Relaxed point defects in BP (P63mc)

Each is one defect in a periodic cell, named by the atoms that it adds and removes. Nearby atoms may have rearranged, and its site needn't be the most stable one. Unless it was free, the lattice is the bulk crystal's, which may come from another functional.

One interstitial H atom (B36HP36, charge +1), loosely relaxed in r2SCAN+rVV10:
73
Lattice="9.5617 0 0 4.7808 8.2807 0 0 0 10.5779" pbc="T T T"
B 3.2 1.828 0.009
B 6.387 1.828 0.003
B 4.785 4.582 0.008
B 7.966 4.589 0.009
B 11.168 4.589 0.008
B 6.381 7.335 0.011
B 9.571 7.347 0.009
B 12.762 7.348 0.003
H 8.949 1.474 0.875
P 3.211 1.83 1.985
P 6.391 1.831 1.991
P 4.787 4.585 1.986
P 7.968 4.593 1.987
P 11.175 4.597 1.984
P 6.385 7.333 1.989
P 9.574 7.348 1.986
P 12.766 7.35 1.991
P 9.595 1.839 2.209
B 1.643 0.886 2.66
B 4.801 0.907 2.652
B 7.963 0.897 2.712
B 3.199 3.669 2.654
B 6.385 3.672 2.653
B 9.574 3.712 2.661
B 4.794 6.425 2.655
B 7.986 6.431 2.657
B 11.17 6.436 2.653
P 4.79 0.906 4.631
P 3.197 3.667 4.633
P 6.382 3.669 4.631
P 9.569 3.677 4.649
P 4.791 6.424 4.633
P 7.98 6.429 4.635
P 11.165 6.428 4.632
P 1.612 0.9 4.65
P 7.962 0.898 4.673
B 3.198 1.827 5.297
B 6.369 1.831 5.3
B 9.568 1.824 5.297
B 4.787 4.583 5.296
B 7.968 4.588 5.297
B 11.165 4.587 5.295
B 6.381 7.337 5.298
B 9.57 7.346 5.297
B 12.756 7.332 5.301
P 3.198 1.827 7.276
P 6.37 1.832 7.27
P 9.573 1.827 7.271
P 4.787 4.584 7.274
P 7.971 4.589 7.275
P 11.165 4.589 7.273
P 6.382 7.34 7.276
P 9.57 7.346 7.276
P 12.757 7.332 7.27
B 1.608 0.904 7.929
B 4.791 0.906 7.941
B 7.97 0.903 7.891
B 3.196 3.668 7.939
B 6.384 3.67 7.939
B 9.571 3.674 7.927
B 4.792 6.425 7.94
B 7.98 6.43 7.94
B 11.165 6.428 7.941
P 7.938 0.884 9.847
P 1.632 0.884 9.91
P 4.793 0.907 9.92
P 3.196 3.666 9.917
P 6.381 3.67 9.916
P 9.566 3.705 9.908
P 4.793 6.423 9.918
P 7.981 6.43 9.92
P 11.165 6.431 9.92
B 9.591 1.84 10.408

One interstitial H atom (B70HP70, charge -1), relaxed in r2SCAN+rVV10:
141
Lattice="9.5617 5.5204 -5.2889 3.1872 11.0409 5.2889 11.1553 -2.7602 5.2889" pbc="T T T"
H 9.558 5.51 -4.097
P 8.012 4.626 -3.333
P 11.11 4.627 -3.332
P 9.562 7.307 -3.33
B 6.384 3.689 -2.647
B 9.559 3.661 -2.626
B 7.948 6.45 -2.627
B 11.175 6.45 -2.626
P 1.598 0.921 -0.665
P 6.374 3.681 -0.676
P 9.56 3.674 -0.662
P 12.746 3.681 -0.675
P 15.933 3.68 -0.667
P 7.962 6.442 -0.662
P 11.161 6.442 -0.661
P 14.344 6.441 -0.665
P 9.562 9.196 -0.675
P 12.75 9.2 -0.666
P 11.155 11.957 -0.666
B 3.192 1.844 0.001
B 6.376 1.843 -0.002
B 9.56 1.839 0.004
B 12.746 1.843 -0.002
B 4.782 4.602 0
B 7.965 4.6 0.002
B 11.152 4.6 0.002
B 14.337 4.6 -0.001
B 17.523 4.603 0
B 6.37 7.361 0.005
B 9.56 7.36 0.002
B 12.75 7.362 0.007
B 15.937 7.362 0.001
B 7.97 10.118 -0.003
B 11.152 10.118 -0.001
B 14.344 10.122 0.001
B 12.748 12.876 0.001
P 4.773 -0.922 1.98
P 3.194 1.843 1.983
P 6.379 1.84 1.977
P 9.565 1.839 1.978
P 12.749 1.84 1.974
P 15.943 1.838 1.979
P 1.588 4.594 1.98
P 4.781 4.605 1.977
P 7.967 4.6 1.979
P 11.153 4.599 1.979
P 14.338 4.599 1.977
P 17.524 4.602 1.981
P 6.373 7.363 1.978
P 9.56 7.359 1.979
P 12.75 7.361 1.982
P 15.937 7.362 1.98
P 19.131 7.351 1.981
P 7.97 10.12 1.973
P 11.153 10.118 1.977
P 14.344 10.122 1.979
P 17.531 10.121 1.98
P 9.563 12.889 1.979
P 12.747 12.876 1.982
P 15.933 12.894 1.981
B 4.787 0.921 2.644
B 7.972 0.921 2.645
B 11.157 0.925 2.642
B 14.345 0.922 2.643
B 3.191 3.685 2.644
B 6.374 3.681 2.645
B 9.56 3.679 2.647
B 12.747 3.68 2.644
B 15.931 3.681 2.643
B 4.782 6.443 2.646
B 7.966 6.44 2.646
B 11.154 6.44 2.646
B 14.343 6.44 2.646
B 17.528 6.443 2.644
B 20.721 6.42 2.644
B 6.381 9.201 2.642
B 9.561 9.199 2.644
B 12.749 9.201 2.646
B 15.936 9.201 2.645
B 19.122 9.195 2.643
B 7.972 11.961 2.642
B 11.153 11.957 2.642
B 14.344 11.961 2.644
B 17.524 11.964 2.643
B 15.923 14.735 2.643
P 9.557 -1.841 4.623
P 7.969 0.92 4.623
P 11.157 0.923 4.615
P 14.345 0.921 4.622
P 6.376 3.68 4.623
P 9.56 3.677 4.624
P 12.75 3.679 4.623
P 15.935 3.681 4.621
P 4.783 6.44 4.623
P 7.965 6.439 4.624
P 11.154 6.438 4.623
P 14.343 6.44 4.623
P 17.529 6.439 4.622
P 3.187 9.196 4.623
P 6.382 9.199 4.614
P 9.562 9.201 4.622
P 12.75 9.2 4.623
P 15.937 9.2 4.623
P 19.124 9.196 4.622
P 7.971 11.961 4.622
P 11.156 11.96 4.621
P 14.342 11.961 4.622
P 17.527 11.961 4.622
P 20.707 11.955 4.614
B 11.154 -0.923 5.29
B 9.563 1.839 5.29
B 12.749 1.841 5.289
B 7.969 4.601 5.292
B 11.154 4.598 5.289
B 14.342 4.601 5.29
B 6.375 7.362 5.291
B 9.559 7.361 5.288
B 12.748 7.36 5.29
B 15.936 7.361 5.29
B 4.781 10.12 5.289
B 7.969 10.121 5.289
B 11.156 10.121 5.289
B 14.342 10.122 5.29
B 17.53 10.121 5.289
B 20.715 10.118 5.288
B 19.119 12.88 5.287
B 22.308 12.88 5.288
P 11.153 4.597 7.265
P 14.342 4.599 7.267
P 9.559 7.36 7.265
P 12.748 7.359 7.268
P 15.936 7.361 7.268
P 11.155 10.121 7.266
P 14.342 10.12 7.268
P 17.53 10.12 7.267
B 12.749 3.677 7.932
B 11.148 6.436 7.93
B 14.342 6.437 7.935
B 9.559 9.203 7.932
B 12.746 9.202 7.935
B 15.939 9.202 7.936
